Relaxed structures from a DFT study of the etch step (*Ge)3GeF + HF(g) + H2O(g) → (*Ge)2GeF2 + *GeH + H2O(g) (HF breaking the Ge-Ge back bond, with H2O as the proton's relay) on Ge(111), with one H on each top Ge atom

They can include metastable forms, forms that only their symmetry keeps from distorting, and reference structures, such as a clean host or a free molecule. Many lattices were held, and may come from another functional. Learned potentials proposed many of the starting structures, and made any amorphous part.

A slab (2 F, 54 Ge, 20 H and 1 O atoms), relaxed in r2SCAN+rVV10 with the first 27 atoms held:
77
Lattice="11.9997 0 0 -5.9999 10.3921 0 0 0 27.5" pbc="T T F"
H 0 0 6
H 4 0 6
H 8 0 6
H -2 3.464 6
H 2 3.464 6
H 6 3.464 6
H -4 6.928 6
H 0 6.928 6
H 4 6.928 6
Ge 0 0 7.541
Ge 4 0 7.541
Ge 8 0 7.541
Ge -2 3.464 7.541
Ge 2 3.464 7.541
Ge 6 3.464 7.541
Ge -4 6.928 7.541
Ge 0 6.928 7.541
Ge 4 6.928 7.541
Ge 0 2.309 8.358
Ge 4 2.309 8.358
Ge 8 2.309 8.358
Ge -2 5.773 8.358
Ge 2 5.773 8.358
Ge 6 5.773 8.358
Ge -4 9.237 8.358
Ge 0 9.237 8.358
Ge 4 9.237 8.358
Ge -0.004 2.314 10.793
Ge 3.996 2.31 10.792
Ge 7.997 2.326 10.799
Ge -2.01 5.775 10.799
Ge 1.993 5.779 10.793
Ge 6.006 5.775 10.799
Ge -3.997 9.246 10.791
Ge -0.003 9.244 10.792
Ge 3.996 9.244 10.794
Ge 1.996 1.16 11.615
Ge 6.001 1.16 11.607
Ge 9.995 1.16 11.61
Ge -0.005 4.623 11.609
Ge 3.997 4.624 11.598
Ge -1.999 8.086 11.61
Ge 1.999 8.087 11.615
Ge 6.001 8.09 11.598
Ge 7.997 4.626 11.659
Ge 5.991 1.159 14.046
Ge -0.012 4.622 14.05
Ge 3.992 4.578 14.039
Ge 6.029 8.105 14.041
Ge 1.992 1.157 14.059
Ge 9.991 1.168 14.05
Ge 7.992 4.621 14.121
Ge -2.007 8.089 14.05
Ge 1.967 8.104 14.067
Ge 4.006 6.921 14.705
Ge 3.998 0.002 14.838
Ge 7.994 0.019 14.849
Ge 11.986 0.012 14.845
Ge 1.982 3.466 14.846
Ge -1.994 3.463 14.869
Ge 5.986 3.451 14.865
Ge -3.996 6.944 14.866
Ge -0.015 6.926 14.851
H 7.991 0.019 16.397
H -1.929 3.426 16.409
H 5.903 3.4 16.404
H 1.996 3.464 16.394
H -0.013 6.928 16.399
H -3.997 7.037 16.407
H -1.995 10.388 16.388
H 5.994 10.386 16.393
F 4.066 6.883 16.518
F 7.979 4.615 17.48
H 5.194 6.095 17.568
H 7.148 5.026 17.743
O 5.805 5.676 18.206
H 5.914 6.312 18.919

A slab (2 F, 54 Ge, 20 H and 1 O atoms), relaxed in r2SCAN+rVV10 with the first 27 atoms held:
77
Lattice="11.9997 0 0 -5.9999 10.3921 0 0 0 27.5" pbc="T T F"
H 0 0 6
H 4 0 6
H 8 0 6
H -2 3.464 6
H 2 3.464 6
H 6 3.464 6
H -4 6.928 6
H 0 6.928 6
H 4 6.928 6
Ge 0 0 7.541
Ge 4 0 7.541
Ge 8 0 7.541
Ge -2 3.464 7.541
Ge 2 3.464 7.541
Ge 6 3.464 7.541
Ge -4 6.928 7.541
Ge 0 6.928 7.541
Ge 4 6.928 7.541
Ge 0 2.309 8.358
Ge 4 2.309 8.358
Ge 8 2.309 8.358
Ge -2 5.773 8.358
Ge 2 5.773 8.358
Ge 6 5.773 8.358
Ge -4 9.237 8.358
Ge 0 9.237 8.358
Ge 4 9.237 8.358
Ge -3.94 9.265 10.75
Ge -0.015 2.309 10.799
Ge 3.999 2.331 10.803
Ge 7.997 2.302 10.796
Ge -2.002 5.762 10.796
Ge 1.988 5.769 10.817
Ge 6.006 5.78 10.797
Ge 0.028 9.225 10.811
Ge 4.009 9.238 10.8
Ge 6.071 8.121 11.497
Ge 9.991 1.147 11.638
Ge 1.996 1.16 11.591
Ge 5.991 1.151 11.602
Ge -0.009 4.61 11.647
Ge 7.995 4.609 11.616
Ge -1.987 8.072 11.599
Ge 3.997 4.645 11.658
Ge 2.032 8.064 11.682
Ge 6.097 8.123 13.895
Ge 1.932 1.071 14.02
Ge 5.952 1.116 14.036
H 4.767 7.342 14.019
Ge -2.068 8.047 14.032
Ge 9.956 1.126 14.087
Ge 3.944 4.466 14.113
Ge -0.028 4.596 14.096
Ge 7.965 4.577 14.059
Ge 1.898 8.101 14.157
Ge 7.947 6.884 14.829
Ge 5.944 10.336 14.846
Ge -2.053 10.351 14.821
Ge 7.942 0.02 14.904
Ge 1.922 3.332 14.86
Ge 5.988 3.401 14.874
Ge 9.968 3.437 14.865
Ge -0.106 6.912 14.877
Ge 3.422 6.538 15.29
H 7.882 0.086 16.44
H 1.937 3.272 16.401
H 6.013 3.384 16.42
H 9.958 3.446 16.413
H -0.182 6.94 16.418
H 7.912 6.955 16.371
F 4.696 7.081 16.415
H 6.024 10.271 16.383
H -2.045 10.359 16.37
F 2.37 5.982 16.611
H 4.265 8.531 17.434
O 3.899 9.381 17.724
H 3.315 9.153 18.453

A slab (2 F, 54 Ge, 20 H and 1 O atoms), relaxed in r2SCAN+rVV10 with the first 27 atoms held:
77
Lattice="11.9997 0 0 -5.9999 10.3921 0 0 0 27.5" pbc="T T F"
H 0 0 6
H 4 0 6
H 8 0 6
H -2 3.464 6
H 2 3.464 6
H 6 3.464 6
H -4 6.928 6
H 0 6.928 6
H 4 6.928 6
Ge 0 0 7.541
Ge 4 0 7.541
Ge 8 0 7.541
Ge -2 3.464 7.541
Ge 2 3.464 7.541
Ge 6 3.464 7.541
Ge -4 6.928 7.541
Ge 0 6.928 7.541
Ge 4 6.928 7.541
Ge 0 2.309 8.358
Ge 4 2.309 8.358
Ge 8 2.309 8.358
Ge -2 5.773 8.358
Ge 2 5.773 8.358
Ge 6 5.773 8.358
Ge -4 9.237 8.358
Ge 0 9.237 8.358
Ge 4 9.237 8.358
Ge 0.005 2.309 10.782
Ge 4.009 2.305 10.797
Ge 7.994 2.31 10.796
Ge -2 5.784 10.796
Ge 2.002 5.778 10.795
Ge 6.002 5.776 10.795
Ge -3.988 9.237 10.798
Ge -0.008 9.246 10.802
Ge 3.998 9.238 10.796
Ge 2.004 1.158 11.604
Ge 6.004 1.155 11.65
Ge 10.005 1.16 11.589
Ge 0.002 4.615 11.588
Ge 4.003 4.618 11.61
Ge 8.003 4.621 11.609
Ge 1.993 8.089 11.62
Ge 6.004 8.087 11.609
Ge -1.995 8.084 11.65
Ge 2.014 1.149 14.041
Ge 10.004 1.157 14.018
Ge 0.002 4.614 14.017
Ge 6.002 1.15 14.104
Ge 4 4.581 14.059
Ge 8.003 4.62 14.051
Ge -1.993 8.087 14.105
Ge 1.956 8.104 14.073
Ge 6.03 8.101 14.059
Ge 3.993 6.929 14.71
Ge 0.003 0.02 14.828
Ge -1.99 3.459 14.817
Ge 1.984 3.453 14.833
Ge 3.995 0.005 14.884
Ge 8.028 0.02 14.86
Ge 6.013 3.466 14.861
Ge -3.994 6.919 14.86
Ge -0.006 6.891 14.865
H -0.003 0.023 16.378
H 3.919 0.05 16.423
H 8.148 0.074 16.397
H -1.974 3.449 16.367
H 1.978 3.455 16.382
H 6.013 3.488 16.409
H 0.011 6.757 16.4
H 7.985 6.907 16.408
F 3.961 6.945 16.526
F 0.056 9.198 17.141
H 2.705 7.586 17.516
H 0.82 8.725 17.502
O 2.034 7.979 18.11
H 2.528 8.531 18.723

A slab (2 F, 54 Ge, 20 H and 1 O atoms), relaxed in r2SCAN+rVV10 with the first 27 atoms held:
77
Lattice="11.9997 0 0 -5.9999 10.3921 0 0 0 27.5" pbc="T T F"
H 0 0 6
H 4 0 6
H 8 0 6
H -2 3.464 6
H 2 3.464 6
H 6 3.464 6
H -4 6.928 6
H 0 6.928 6
H 4 6.928 6
Ge 0 0 7.541
Ge 4 0 7.541
Ge 8 0 7.541
Ge -2 3.464 7.541
Ge 2 3.464 7.541
Ge 6 3.464 7.541
Ge -4 6.928 7.541
Ge 0 6.928 7.541
Ge 4 6.928 7.541
Ge 0 2.309 8.358
Ge 4 2.309 8.358
Ge 8 2.309 8.358
Ge -2 5.773 8.358
Ge 2 5.773 8.358
Ge 6 5.773 8.358
Ge -4 9.237 8.358
Ge 0 9.237 8.358
Ge 4 9.237 8.358
Ge 0.006 2.322 10.799
Ge 4.005 2.307 10.791
Ge 8.006 2.312 10.794
Ge -1.985 5.771 10.798
Ge 1.998 5.772 10.799
Ge 6.01 5.777 10.794
Ge -3.994 9.241 10.792
Ge 0 9.245 10.791
Ge 4.008 9.244 10.794
Ge 2.004 1.156 11.61
Ge 6.007 1.158 11.615
Ge 10.009 1.159 11.612
Ge 4.009 4.62 11.598
Ge 8.01 4.621 11.611
Ge -1.996 8.082 11.607
Ge 2.005 8.087 11.595
Ge 6.007 8.084 11.617
Ge 0.008 4.622 11.659
Ge 2.009 1.157 14.049
Ge 4.012 4.579 14.039
Ge -1.992 8.088 14.046
Ge 1.976 8.109 14.037
Ge 6.007 1.156 14.057
Ge 10.015 1.168 14.053
Ge 0.013 4.623 14.12
Ge 8.018 4.617 14.051
Ge 6.038 8.101 14.068
Ge 4 6.922 14.705
Ge 4.006 0.001 14.838
Ge 8.018 0.014 14.84
Ge 6.023 3.464 14.844
Ge 0.01 0.015 14.856
Ge -1.995 3.464 14.872
Ge 2.02 3.451 14.865
Ge -3.977 6.921 14.85
Ge 0.002 6.947 14.858
H 0.019 0.013 16.403
H 2.11 3.402 16.404
H 9.949 3.428 16.413
H 6.011 3.465 16.392
H -3.97 6.923 16.398
H 0.006 7.046 16.398
H -1.993 10.388 16.387
H 2.014 10.39 16.389
F 3.951 6.892 16.519
F 0.028 4.644 17.465
H 2.796 6.149 17.567
H 0.847 5.075 17.735
O 2.162 5.774 18.21
H 2.004 6.472 18.852

A slab (2 F, 54 Ge, 20 H and 1 O atoms), relaxed in r2SCAN+rVV10 with the first 27 atoms held:
77
Lattice="11.9997 0 0 -5.9999 10.3921 0 0 0 27.5" pbc="T T F"
H 0 0 6
H 4 0 6
H 8 0 6
H -2 3.464 6
H 2 3.464 6
H 6 3.464 6
H -4 6.928 6
H 0 6.928 6
H 4 6.928 6
Ge 0 0 7.541
Ge 4 0 7.541
Ge 8 0 7.541
Ge -2 3.464 7.541
Ge 2 3.464 7.541
Ge 6 3.464 7.541
Ge -4 6.928 7.541
Ge 0 6.928 7.541
Ge 4 6.928 7.541
Ge 0 2.309 8.358
Ge 4 2.309 8.358
Ge 8 2.309 8.358
Ge -2 5.773 8.358
Ge 2 5.773 8.358
Ge 6 5.773 8.358
Ge -4 9.237 8.358
Ge 0 9.237 8.358
Ge 4 9.237 8.358
Ge 0.002 2.304 10.796
Ge 3.999 2.301 10.794
Ge 8.001 2.305 10.794
Ge -1.997 5.769 10.795
Ge 1.998 5.768 10.797
Ge 6.004 5.77 10.796
Ge -3.994 9.235 10.794
Ge -0.004 9.235 10.791
Ge 4.002 9.234 10.796
Ge 2.001 1.15 11.623
Ge 6.002 1.15 11.611
Ge 10.002 1.151 11.615
Ge 0.001 4.613 11.619
Ge 4.003 4.612 11.609
Ge 8.004 4.613 11.612
Ge -1.995 8.078 11.616
Ge 1.999 8.08 11.609
Ge 6.005 8.081 11.611
Ge 2.004 1.141 14.067
Ge 5.997 1.135 14.054
Ge 10.004 1.145 14.058
Ge 0.004 4.607 14.063
Ge 3.999 4.579 14.056
Ge 8.014 4.619 14.053
Ge -1.999 8.069 14.057
Ge 1.967 8.089 14.055
Ge 6.043 8.09 14.057
Ge 4.005 6.927 14.713
Ge 6.019 3.447 14.824
Ge 1.997 3.447 14.859
Ge 10.004 3.452 14.851
Ge -3.985 6.914 14.868
Ge -0.005 6.911 14.86
Ge -5.999 10.389 14.86
Ge -1.998 10.374 14.855
Ge 2.004 10.391 14.851
H 2.014 3.45 16.407
H 6.014 3.424 16.379
H 10.001 3.451 16.399
H -3.973 6.923 16.41
H 0.003 6.917 16.405
H -1.987 10.373 16.402
H 1.998 10.384 16.399
H 6.006 10.379 16.406
F 3.984 6.928 16.516
H 5.063 6.192 17.69
H 5.802 4.858 17.918
O 5.686 5.74 18.286
H 7.035 6.513 18.541
F 7.877 6.964 18.64

A slab (2 F, 54 Ge, 20 H and 1 O atoms), relaxed in r2SCAN+rVV10 with the first 27 atoms held:
77
Lattice="11.9997 0 0 -5.9999 10.3921 0 0 0 27.5" pbc="T T F"
H 0 0 6
H 4 0 6
H 8 0 6
H -2 3.464 6
H 2 3.464 6
H 6 3.464 6
H -4 6.928 6
H 0 6.928 6
H 4 6.928 6
Ge 0 0 7.541
Ge 4 0 7.541
Ge 8 0 7.541
Ge -2 3.464 7.541
Ge 2 3.464 7.541
Ge 6 3.464 7.541
Ge -4 6.928 7.541
Ge 0 6.928 7.541
Ge 4 6.928 7.541
Ge 0 2.309 8.358
Ge 4 2.309 8.358
Ge 8 2.309 8.358
Ge -2 5.773 8.358
Ge 2 5.773 8.358
Ge 6 5.773 8.358
Ge -4 9.237 8.358
Ge 0 9.237 8.358
Ge 4 9.237 8.358
Ge 0.006 2.316 10.796
Ge 3.993 2.311 10.797
Ge 7.998 2.315 10.781
Ge -2.001 5.789 10.796
Ge 1.997 5.782 10.796
Ge 6 5.782 10.795
Ge -0.011 9.245 10.798
Ge 4.004 9.242 10.797
Ge -3.992 9.251 10.801
Ge 1.998 1.162 11.648
Ge 6.001 1.165 11.604
Ge 9.999 1.165 11.591
Ge -0.003 4.626 11.61
Ge 3.999 4.624 11.609
Ge 8.002 4.62 11.592
Ge -2.003 8.091 11.649
Ge 1.998 8.093 11.61
Ge 6.011 8.092 11.62
Ge 5.986 1.157 14.041
Ge 9.999 1.163 14.021
Ge 7.999 4.617 14.021
Ge 1.998 1.16 14.102
Ge -0.005 4.628 14.051
Ge 4.002 4.592 14.058
Ge -2.008 8.098 14.104
Ge 1.971 8.109 14.06
Ge 6.047 8.109 14.073
Ge 4.011 6.94 14.713
Ge 8 0.028 14.828
Ge 6.017 3.46 14.834
Ge 9.994 3.464 14.823
Ge 4.005 0.015 14.886
Ge 11.978 0.025 14.861
Ge 1.989 3.477 14.857
Ge -0.005 6.929 14.858
Ge 8.013 6.894 14.865
H 8.012 0.03 16.378
H 4.092 0.058 16.423
H 11.87 0.073 16.398
H 1.997 3.498 16.405
H 6.028 3.461 16.383
H 9.985 3.453 16.373
H 8.006 6.759 16.4
H 0.022 6.914 16.406
F 4.058 6.956 16.529
F -4.025 9.199 17.147
H 5.334 7.568 17.514
H -4.781 8.711 17.505
O 6.02 7.934 18.108
H 5.542 8.447 18.766

A slab (2 F, 54 Ge and 18 H atoms), relaxed in r2SCAN+rVV10 with the first 27 atoms held:
74
Lattice="11.9997 0 0 -5.9999 10.3921 0 0 0 27.5" pbc="T T F"
H 0 0 6
H 4 0 6
H 8 0 6
H -2 3.464 6
H 2 3.464 6
H 6 3.464 6
H -4 6.928 6
H 0 6.928 6
H 4 6.928 6
Ge 0 0 7.541
Ge 4 0 7.541
Ge 8 0 7.541
Ge -2 3.464 7.541
Ge 2 3.464 7.541
Ge 6 3.464 7.541
Ge -4 6.928 7.541
Ge 0 6.928 7.541
Ge 4 6.928 7.541
Ge 0 2.309 8.358
Ge 4 2.309 8.358
Ge 8 2.309 8.358
Ge -2 5.773 8.358
Ge 2 5.773 8.358
Ge 6 5.773 8.358
Ge -4 9.237 8.358
Ge 0 9.237 8.358
Ge 4 9.237 8.358
Ge 0.011 2.304 10.797
Ge 4.001 2.332 10.812
Ge 8.012 2.307 10.797
Ge -1.995 5.764 10.797
Ge 2.004 5.778 10.798
Ge 6.013 5.766 10.816
Ge -4.015 9.228 10.813
Ge 4.001 9.231 10.799
Ge -0.049 9.267 10.752
Ge 1.94 8.118 11.498
Ge 2.013 1.149 11.624
Ge 10.015 1.147 11.616
Ge 6.007 1.16 11.602
Ge 0.013 4.612 11.616
Ge 8.015 4.609 11.643
Ge -1.998 8.074 11.603
Ge 4.01 4.645 11.676
Ge 5.987 8.061 11.676
Ge 1.92 8.131 13.897
Ge 6.075 1.098 14.035
H 3.255 7.362 14.024
Ge -1.906 8.053 14.036
Ge 2.063 1.123 14.067
Ge 10.058 1.13 14.06
Ge 4.062 4.505 14.142
Ge 0.049 4.584 14.06
Ge 8.043 4.598 14.091
Ge 6.137 8.089 14.141
Ge 0.078 6.89 14.834
Ge 2.072 10.348 14.832
Ge -1.924 10.354 14.836
Ge 0.061 0.005 14.889
Ge -1.951 3.436 14.856
Ge 2.025 3.415 14.889
Ge 6.086 3.361 14.876
Ge -3.859 6.911 14.879
Ge 4.605 6.584 15.311
H 0.054 0.039 16.436
H 6.097 3.281 16.417
H -1.94 3.429 16.404
H 1.992 3.403 16.436
H -3.788 6.938 16.419
H 0.119 6.955 16.377
F 3.436 7.263 16.437
H 2.035 10.28 16.374
H -1.923 10.351 16.385
F 5.684 5.96 16.577
